Relaxed structures: R-3m Sr2NBr(10-14) on I-42d AgAlS2(101)

4 cells of Sr2NBr(10-14) on 4 of AgAlS2(101), with [04-4-1] along [010]; the film is strained by +4.7% and −4.7% in the plane and +0.2% along its normal. The learned potential PET-MAD placed the film on the substrate, for up to three pairs of terminations. DFT then relaxed up to 6 Å on each side of the interface, with the rest of the substrate held and the rest of the film rigid, and the same atoms of each slab alone.

The interface (32 Ag, 32 Al, 28 Br, 28 N, 64 S and 56 Sr atoms), relaxed in r2SCAN+rVV10:
240
Lattice="-11.415 0 0 0 -11.7561 0 0 0 51.84" pbc="T T F"
S -7.201 -11.403 6.577
S -1.493 -11.403 6.577
S -10.054 -5.525 6.577
S -4.347 -5.525 6.577
S -7.33 -7.783 7.378
S -1.622 -7.783 7.378
S -10.183 -1.905 7.378
S -4.476 -1.905 7.378
Al -8.199 -9.785 7.592
Al -2.491 -9.785 7.592
Al -11.052 -3.907 7.592
Al -5.345 -3.907 7.592
Al -8.584 -6.083 8.128
Al -2.877 -6.083 8.128
Al -5.731 -0.205 8.128
Al -0.023 -0.205 8.128
S -10.099 -10.155 8.649
S -4.392 -10.155 8.649
S -7.246 -4.277 8.649
S -1.538 -4.277 8.649
Ag -5.843 -8.171 9.388
Ag -0.136 -8.171 9.388
Ag -8.697 -2.293 9.388
Ag -2.989 -2.293 9.388
S -9.724 -6.502 10.056
S -4.016 -6.502 10.056
S -6.87 -0.624 10.056
S -1.163 -0.624 10.056
Ag -8.556 -10.562 10.636
Ag -2.848 -10.562 10.636
Ag -11.41 -4.684 10.636
Ag -5.702 -4.684 10.636
S -7.134 -8.621 11.526
S -1.427 -8.621 11.526
S -9.988 -2.743 11.526
S -4.281 -2.743 11.526
Al -8.561 -6.927 11.93
Al -2.854 -6.927 11.93
Al -5.707 -1.049 11.93
Al 0 -1.049 11.93
S -10.24 -10.989 12.553
S -4.532 -10.989 12.553
S -7.386 -5.112 12.553
S -1.679 -5.112 12.553
Al -5.707 -9.174 13.177
Al 0 -9.174 13.177
Al -8.561 -3.296 13.177
Al -2.854 -3.296 13.177
S -9.988 -7.48 13.581
S -4.281 -7.48 13.581
S -7.134 -1.602 13.581
S -1.427 -1.602 13.581
Ag -8.561 -11.42 14.425
Ag -2.854 -11.42 14.425
Ag -5.707 -5.542 14.425
Ag 0 -5.542 14.425
S -6.883 -9.604 15.048
S -1.175 -9.604 15.048
S -9.736 -3.726 15.048
S -4.029 -3.726 15.048
Ag -8.561 -7.788 15.672
Ag -2.854 -7.788 15.672
Ag -5.707 -1.91 15.672
Ag 0 -1.91 15.672
S -9.988 -11.728 16.516
S -4.281 -11.728 16.516
S -7.134 -5.85 16.516
S -1.427 -5.85 16.516
Al -5.707 -10.034 16.919
Al 0 -10.034 16.919
Al -8.561 -4.156 16.919
Al -2.854 -4.156 16.919
S -10.24 -8.219 17.543
S -4.532 -8.219 17.543
S -7.386 -2.341 17.543
S -1.679 -2.341 17.543
Al -5.707 -6.403 18.167
Al 0 -6.403 18.167
Al -8.561 -0.525 18.167
Al -2.854 -0.525 18.167
S -7.134 -10.587 18.57
S -1.427 -10.587 18.57
S -9.988 -4.709 18.57
S -4.281 -4.709 18.57
Ag -8.561 -8.649 19.414
Ag -2.854 -8.649 19.414
Ag -5.707 -2.771 19.414
Ag 0 -2.771 19.414
S -6.883 -6.833 20.038
S -1.175 -6.833 20.038
S -9.736 -0.955 20.038
S -4.029 -0.955 20.038
Ag -0.093 -10.961 20.727
Ag -5.768 -10.938 20.716
Ag -8.618 -5.082 20.709
Ag -2.912 -5.107 20.671
S -9.985 -9.03 21.445
S -4.263 -8.986 21.447
S -1.509 -3.101 21.383
S -7.155 -3.12 21.511
Al -0.024 -7.382 21.914
Al -5.686 -7.323 21.877
Al -8.592 -1.431 21.909
Al -2.904 -1.427 21.926
S -4.582 -5.481 22.525
S -7.402 -11.424 22.598
S -1.793 -11.348 22.587
S -10.325 -5.488 22.578
Al -0.166 -3.645 23.076
Al -8.639 -9.604 23.181
Al -2.919 -9.443 23.213
Al -5.746 -3.665 23.2
S -7.125 -7.947 23.485
S -10.221 -1.856 23.486
S -4.289 -1.976 23.631
S -1.262 -7.982 23.665
Ag -2.561 -5.896 23.833
Ag -8.333 -5.763 24.031
Ag -11.288 -11.168 24.058
Ag -5.468 -11.489 24.196
Ag -8.638 -2.99 24.838
S -1.292 -4.048 24.923
S -4.045 -9.72 25.052
S -6.631 -4.22 25.144
S -9.542 -9.934 25.152
Ag -10.581 -5.283 25.716
Ag -2.98 -2.196 25.739
Ag -7.85 -7.938 25.854
Sr -11.296 -2.36 27.218
Sr -2.807 -11.168 27.352
Sr -5.252 -8.477 27.488
Sr -8.046 -5.335 27.64
Br -2.173 -7.987 27.701
Br -8.178 -2.078 27.74
N -10.634 -5.139 27.839
N -2.37 -2.079 27.782
Br -11.052 -11.086 27.896
N -7.865 -7.952 27.947
Sr -10.508 -7.866 27.945
Br -4.974 -5.231 27.884
N -5.214 -10.985 28.049
Sr -7.76 -10.731 27.958
Sr -2 -4.88 27.966
Sr -5.063 -1.86 28.071
Sr -10.841 -5.149 30.32
Sr -2.344 -2.161 30.282
Sr -5.213 -11.012 30.444
Sr -7.997 -8.111 30.39
N -2.009 -4.846 30.545
N -7.829 -10.743 30.646
Br -2.114 -10.735 30.62
N -10.601 -7.801 30.59
Br -4.89 -7.828 30.639
Br -10.661 -1.978 30.566
N -4.946 -1.977 30.639
Br -7.747 -4.867 30.667
Sr -10.392 -10.497 30.909
Sr -1.781 -7.547 30.874
Sr -4.635 -4.598 30.91
Sr -7.554 -1.65 30.924
Sr -7.771 -10.747 33.209
Sr -10.625 -7.808 33.209
Sr -2.064 -4.869 33.209
Sr -4.918 -1.93 33.209
N -10.369 -10.49 33.499
Br -4.661 -10.486 33.504
N -1.808 -7.551 33.499
Br -7.515 -7.547 33.504
Br -10.369 -4.608 33.504
N -4.662 -4.612 33.499
N -7.515 -1.673 33.499
Br -1.808 -1.669 33.504
Sr -1.547 -10.228 33.788
Sr -4.401 -7.289 33.788
Sr -7.255 -4.35 33.788
Sr -10.108 -1.411 33.788
Sr -10.392 -10.508 36.1
Sr -1.831 -7.569 36.1
Sr -4.685 -4.63 36.1
Sr -7.538 -1.691 36.1
N -1.575 -10.25 36.39
Br -7.282 -10.246 36.395
Br -10.136 -7.307 36.395
N -4.429 -7.311 36.39
N -7.283 -4.372 36.39
Br -1.575 -4.368 36.395
N -10.136 -1.433 36.39
Br -4.428 -1.429 36.395
Sr -4.168 -9.989 36.679
Sr -7.022 -7.05 36.679
Sr -9.876 -4.111 36.679
Sr -1.314 -1.171 36.679
Sr -1.598 -10.268 38.991
Sr -4.452 -7.329 38.991
Sr -7.306 -4.39 38.991
Sr -10.159 -1.451 38.991
Br -9.903 -10.006 39.286
N -4.196 -10.01 39.281
N -7.05 -7.071 39.281
Br -1.342 -7.067 39.286
N -9.904 -4.132 39.281
Br -4.196 -4.128 39.286
Br -7.049 -1.189 39.286
N -1.342 -1.193 39.281
Sr -6.789 -9.749 39.57
Sr -9.643 -6.81 39.57
Sr -1.082 -3.871 39.57
Sr -3.935 -0.932 39.57
Sr -4.215 -10.037 41.904
Sr -7.068 -7.098 41.904
Sr -9.922 -4.159 41.904
Sr -1.361 -1.22 41.904
N -6.796 -9.756 42.154
Br -1.119 -9.786 42.182
N -9.65 -6.817 42.154
Br -3.973 -6.847 42.182
Br -6.827 -3.908 42.182
N -1.089 -3.878 42.154
Br -9.68 -0.969 42.182
N -3.942 -0.939 42.154
Sr -9.412 -9.512 42.383
Sr -0.851 -6.573 42.383
Sr -3.705 -3.634 42.383
Sr -6.559 -0.695 42.383
Sr -6.865 -9.825 44.745
Sr -9.719 -6.886 44.745
Sr -1.158 -3.947 44.745
Sr -4.012 -1.008 44.745
N -9.506 -9.633 44.833
N -0.944 -6.694 44.833
N -3.798 -3.755 44.833
N -6.652 -0.816 44.833
Br -3.753 -9.569 45.281
Sr -0.561 -9.218 45.264
Br -6.607 -6.63 45.281
Sr -3.414 -6.279 45.264
Br -9.461 -3.691 45.281
Sr -6.268 -3.34 45.264
Br -0.899 -0.752 45.281
Sr -9.122 -0.401 45.264

The strained slab of R-3m Sr2NBr(10-14) alone (28 Br, 28 N and 56 Sr atoms), relaxed in r2SCAN+rVV10:
112
Lattice="-11.415 0 0 0 -11.7561 0 0 0 32" pbc="T T F"
Br -10.845 -10.97 7.096
Br -2.285 -8.032 7.097
Br -5.138 -5.093 7.094
Br -7.992 -2.154 7.093
Sr -2.611 -11.321 7.152
Sr -5.466 -8.38 7.152
Sr -8.319 -5.442 7.152
Sr -11.173 -2.503 7.152
N -5.093 -10.913 7.585
N -7.945 -7.971 7.585
N -10.8 -5.034 7.585
N -2.238 -2.094 7.585
Sr -7.725 -10.714 7.662
Sr -10.58 -7.773 7.662
Sr -2.018 -4.835 7.662
Sr -4.873 -1.894 7.662
Sr -5.173 -11.022 10.021
Sr -8.027 -8.082 10.02
Sr -10.88 -5.144 10.02
Sr -2.32 -2.205 10.02
N -7.799 -10.783 10.237
Br -2.056 -10.743 10.202
N -10.653 -7.843 10.236
Br -4.91 -7.804 10.202
Br -7.763 -4.864 10.201
N -2.092 -4.905 10.236
N -4.946 -1.965 10.237
Br -10.617 -1.926 10.202
Sr -10.378 -10.492 10.501
Sr -1.818 -7.553 10.501
Sr -4.671 -4.614 10.5
Sr -7.525 -1.675 10.501
Sr -7.793 -10.771 12.823
Sr -10.646 -7.832 12.823
Sr -2.085 -4.894 12.823
Sr -4.939 -1.954 12.823
N -10.39 -10.514 13.113
Br -4.683 -10.51 13.118
Br -7.536 -7.571 13.118
N -1.829 -7.575 13.113
Br -10.39 -4.632 13.118
N -4.683 -4.636 13.113
N -7.537 -1.697 13.113
Br -1.829 -1.693 13.118
Sr -1.568 -10.252 13.402
Sr -4.422 -7.313 13.402
Sr -7.276 -4.374 13.402
Sr -10.13 -1.435 13.402
Sr -10.414 -10.532 15.714
Sr -1.852 -7.593 15.714
Sr -4.706 -4.654 15.714
Sr -7.56 -1.715 15.714
Br -7.303 -10.27 16.009
N -1.597 -10.274 16.004
Br -10.157 -7.331 16.009
N -4.45 -7.335 16.004
N -7.304 -4.396 16.004
Br -1.596 -4.392 16.009
N -10.158 -1.457 16.004
Br -4.45 -1.453 16.009
Sr -4.189 -10.013 16.293
Sr -7.043 -7.074 16.293
Sr -9.897 -4.135 16.293
Sr -1.336 -1.196 16.293
Sr -1.62 -10.292 18.605
Sr -4.473 -7.353 18.605
Sr -7.327 -4.414 18.605
Sr -10.181 -1.475 18.605
Br -9.925 -10.03 18.9
N -4.218 -10.034 18.895
N -7.071 -7.095 18.895
Br -1.363 -7.091 18.9
N -9.925 -4.156 18.895
Br -4.217 -4.152 18.9
Br -7.071 -1.213 18.9
N -1.364 -1.217 18.895
Sr -6.81 -9.773 19.184
Sr -9.664 -6.834 19.184
Sr -1.103 -3.895 19.184
Sr -3.957 -0.956 19.184
Sr -4.236 -10.061 21.518
Sr -7.09 -7.122 21.518
Sr -9.943 -4.183 21.518
Sr -1.382 -1.244 21.518
N -6.817 -9.78 21.769
Br -1.141 -9.81 21.797
Br -3.994 -6.871 21.797
N -9.671 -6.841 21.769
Br -6.848 -3.932 21.797
N -1.11 -3.902 21.769
Br -9.702 -0.993 21.797
N -3.963 -0.963 21.769
Sr -9.434 -9.536 21.997
Sr -0.873 -6.597 21.997
Sr -3.726 -3.658 21.997
Sr -6.58 -0.719 21.997
Sr -6.887 -9.849 24.359
N -9.527 -9.657 24.447
Sr -9.74 -6.91 24.359
N -0.966 -6.718 24.447
Sr -1.179 -3.971 24.359
N -3.819 -3.779 24.447
Sr -4.033 -1.032 24.359
N -6.673 -0.84 24.447
Br -3.774 -9.593 24.895
Sr -0.582 -9.242 24.878
Br -6.628 -6.654 24.895
Sr -3.436 -6.303 24.878
Br -9.482 -3.715 24.895
Sr -6.289 -3.364 24.878
Br -0.921 -0.776 24.895
Sr -9.143 -0.425 24.878

The interface (32 Ag, 32 Al, 28 Br, 28 N, 64 S and 56 Sr atoms), relaxed in r2SCAN+rVV10:
240
Lattice="-11.415 0 0 0 -11.7561 0 0 0 51.84" pbc="T T F"
S -9.411 -9.18 6.572
S -3.704 -9.18 6.572
S -6.558 -3.302 6.572
S -0.85 -3.302 6.572
Ag -11.216 -10.603 7.049
Ag -5.509 -10.603 7.049
Ag -8.363 -4.724 7.049
Ag -2.655 -4.724 7.049
Ag -11.116 -7.869 7.83
Ag -5.409 -7.869 7.83
Ag -8.263 -1.991 7.83
Ag -2.555 -1.991 7.83
S -7.259 -11.469 8.378
S -1.552 -11.469 8.378
S -10.113 -5.591 8.378
S -4.405 -5.591 8.378
Al -8.637 -9.648 8.59
Al -2.93 -9.648 8.59
Al -5.784 -3.77 8.59
Al -0.076 -3.77 8.59
S -7.407 -7.872 9.317
S -1.7 -7.872 9.317
S -10.261 -1.994 9.317
S -4.554 -1.994 9.317
Al -8.556 -6.038 9.968
Al -2.849 -6.038 9.968
Al -11.41 -0.16 9.968
Al -5.703 -0.16 9.968
S -9.981 -10.221 10.354
S -4.273 -10.221 10.354
S -7.127 -4.343 10.354
S -1.419 -4.343 10.354
Ag -5.729 -8.303 11.191
Ag -0.021 -8.303 11.191
Ag -8.582 -2.425 11.191
Ag -2.875 -2.425 11.191
S -9.736 -6.497 11.826
S -4.029 -6.497 11.826
S -6.883 -0.619 11.826
S -1.175 -0.619 11.826
Ag -8.561 -10.559 12.45
Ag -2.854 -10.559 12.45
Ag -5.707 -4.681 12.45
Ag 0 -4.681 12.45
S -7.134 -8.621 13.294
S -1.427 -8.621 13.294
S -9.988 -2.743 13.294
S -4.281 -2.743 13.294
Al -8.561 -6.927 13.697
Al -2.854 -6.927 13.697
Al -5.707 -1.049 13.697
Al 0 -1.049 13.697
S -10.24 -10.989 14.321
S -4.532 -10.989 14.321
S -7.386 -5.112 14.321
S -1.679 -5.112 14.321
Al -5.707 -9.174 14.945
Al 0 -9.174 14.945
Al -8.561 -3.296 14.945
Al -2.854 -3.296 14.945
S -9.988 -7.48 15.348
S -4.281 -7.48 15.348
S -7.134 -1.602 15.348
S -1.427 -1.602 15.348
Ag -8.561 -11.42 16.192
Ag -2.854 -11.42 16.192
Ag -5.707 -5.542 16.192
Ag 0 -5.542 16.192
S -6.883 -9.604 16.816
S -1.175 -9.604 16.816
S -9.736 -3.726 16.816
S -4.029 -3.726 16.816
Ag -8.561 -7.788 17.44
Ag -2.854 -7.788 17.44
Ag -5.707 -1.91 17.44
Ag 0 -1.91 17.44
S -9.988 -11.728 18.283
S -4.281 -11.728 18.283
S -7.134 -5.85 18.283
S -1.427 -5.85 18.283
Al -5.707 -10.034 18.687
Al 0 -10.034 18.687
Al -8.561 -4.156 18.687
Al -2.854 -4.156 18.687
S -10.24 -8.219 19.311
S -4.532 -8.219 19.311
S -7.386 -2.341 19.311
S -1.679 -2.341 19.311
Al -5.707 -6.403 19.934
Al 0 -6.403 19.934
Al -8.561 -0.525 19.934
Al -2.854 -0.525 19.934
S -7.153 -10.574 20.347
S -1.45 -10.57 20.329
S -10.022 -4.682 20.346
S -4.268 -4.717 20.361
Ag -2.846 -8.631 21.249
Ag -5.699 -2.751 21.201
Ag -8.638 -8.673 21.284
Ag -0.212 -2.88 21.44
S -6.978 -6.742 21.739
S -1.217 -6.772 21.784
S -9.748 -1.03 21.773
S -3.976 -0.978 21.826
Ag -0.178 -11.208 22.444
Ag -5.912 -11.194 22.52
Ag -2.892 -4.934 22.514
Ag -8.966 -5.115 22.637
S -4.507 -9.1 23.105
S -10.298 -9.096 23.208
S -7.243 -3.238 23.169
Al -5.757 -7.229 23.558
Al -8.571 -1.454 23.643
Al -0.134 -7.218 23.741
S -1.435 -3.208 23.651
Al -2.838 -1.461 23.738
Al -8.196 -9.461 23.809
Al -2.527 -9.417 24.039
S -4.559 -5.545 24.448
S -7.465 -11.425 24.528
S -1.673 -11.408 24.483
S -10.337 -5.624 24.65
Al -5.658 -3.606 24.666
S -7.35 -7.823 24.992
S -1.804 -7.716 25.16
S -9.905 -2.094 25.243
S -4.435 -1.876 25.227
Al -11.396 -3.751 25.54
Br -6.195 -3.829 27.165
Sr -2.942 -4.042 27.256
N -0.375 -3.768 27.298
Sr -11.079 -0.521 27.341
Sr -5.535 -7 27.409
Sr -8.204 -9.68 27.476
Br -11.386 -9.358 27.764
Br -8.722 -6.431 27.864
Sr -0.478 -6.339 27.899
Br -2.804 -0.574 27.887
N -5.775 -9.449 28.037
N -3.094 -6.445 27.973
Sr -9.005 -3.145 27.981
N -8.684 -0.415 28.011
Sr -6.012 -0.282 27.972
Sr -3.192 -9.191 28.093
Sr -0.183 -3.619 30.253
Sr -5.785 -9.454 30.436
Sr -2.985 -6.501 30.39
Br -3.286 -3.316 30.443
Sr -8.645 -0.566 30.399
N -9.017 -3.293 30.535
Br -8.895 -9.147 30.641
Br -6.077 -6.193 30.571
N -0.372 -6.151 30.583
N -6.024 -0.435 30.647
Br -0.328 -0.394 30.594
N -3.155 -9.187 30.659
Sr -0.602 -8.913 30.915
Sr -9.195 -5.954 30.877
Sr -6.349 -3.008 30.914
Sr -3.451 -0.104 30.913
Sr -3.222 -9.166 33.203
Sr -0.368 -6.227 33.203
Sr -8.93 -3.288 33.203
Sr -6.076 -0.349 33.203
Br -6.332 -8.904 33.498
N -0.624 -8.908 33.493
N -9.185 -5.969 33.493
Br -3.478 -5.965 33.498
N -6.332 -3.03 33.493
Br -0.625 -3.026 33.498
Br -9.186 -0.087 33.498
N -3.478 -0.091 33.493
Sr -0.885 -11.586 33.782
Sr -9.446 -8.647 33.782
Sr -6.592 -5.708 33.782
Sr -3.739 -2.769 33.782
Sr -0.601 -8.926 36.094
Sr -9.162 -5.987 36.094
Sr -6.309 -3.048 36.094
Sr -3.455 -0.109 36.094
Br -6.565 -11.604 36.389
N -0.857 -11.608 36.384
N -9.418 -8.669 36.384
Br -3.711 -8.665 36.389
N -6.564 -5.73 36.384
Br -0.857 -5.726 36.389
Br -9.419 -2.787 36.389
N -3.711 -2.791 36.384
Sr -9.679 -11.346 36.673
Sr -6.825 -8.407 36.673
Sr -3.971 -5.468 36.673
Sr -1.118 -2.529 36.673
Sr -0.834 -11.626 38.985
Sr -9.395 -8.687 38.985
Sr -6.541 -5.748 38.985
Sr -3.687 -2.808 38.985
N -9.651 -11.368 39.275
Br -3.944 -11.364 39.28
N -6.797 -8.429 39.275
Br -1.09 -8.425 39.28
Br -9.651 -5.486 39.28
N -3.943 -5.49 39.275
N -1.09 -2.551 39.275
Br -6.798 -2.547 39.28
Sr -7.058 -11.107 39.564
Sr -4.204 -8.167 39.564
Sr -1.35 -5.228 39.564
Sr -9.912 -2.289 39.564
Sr -9.632 -11.395 41.898
Sr -6.779 -8.456 41.898
Sr -3.925 -5.516 41.898
Sr -1.071 -2.577 41.898
N -7.051 -11.113 42.148
N -4.197 -8.174 42.148
N -1.343 -5.235 42.148
N -9.905 -2.296 42.148
Br -1.313 -11.144 42.176
Br -9.874 -8.205 42.176
Br -7.02 -5.266 42.176
Br -4.167 -2.327 42.176
Sr -4.434 -10.87 42.377
Sr -1.581 -7.931 42.377
Sr -10.142 -4.992 42.377
Sr -7.288 -2.053 42.377
Sr -6.982 -11.183 44.739
Sr -4.128 -8.244 44.739
Sr -1.274 -5.305 44.739
Sr -9.835 -2.366 44.739
N -4.341 -10.991 44.827
N -1.488 -8.052 44.827
N -10.049 -5.113 44.827
N -7.195 -2.174 44.827
Br -10.094 -10.926 45.275
Sr -1.871 -10.575 45.258
Br -7.24 -7.987 45.275
Sr -10.433 -7.636 45.258
Br -4.386 -5.048 45.275
Sr -7.579 -4.697 45.258
Br -1.533 -2.109 45.275
Sr -4.725 -1.758 45.258
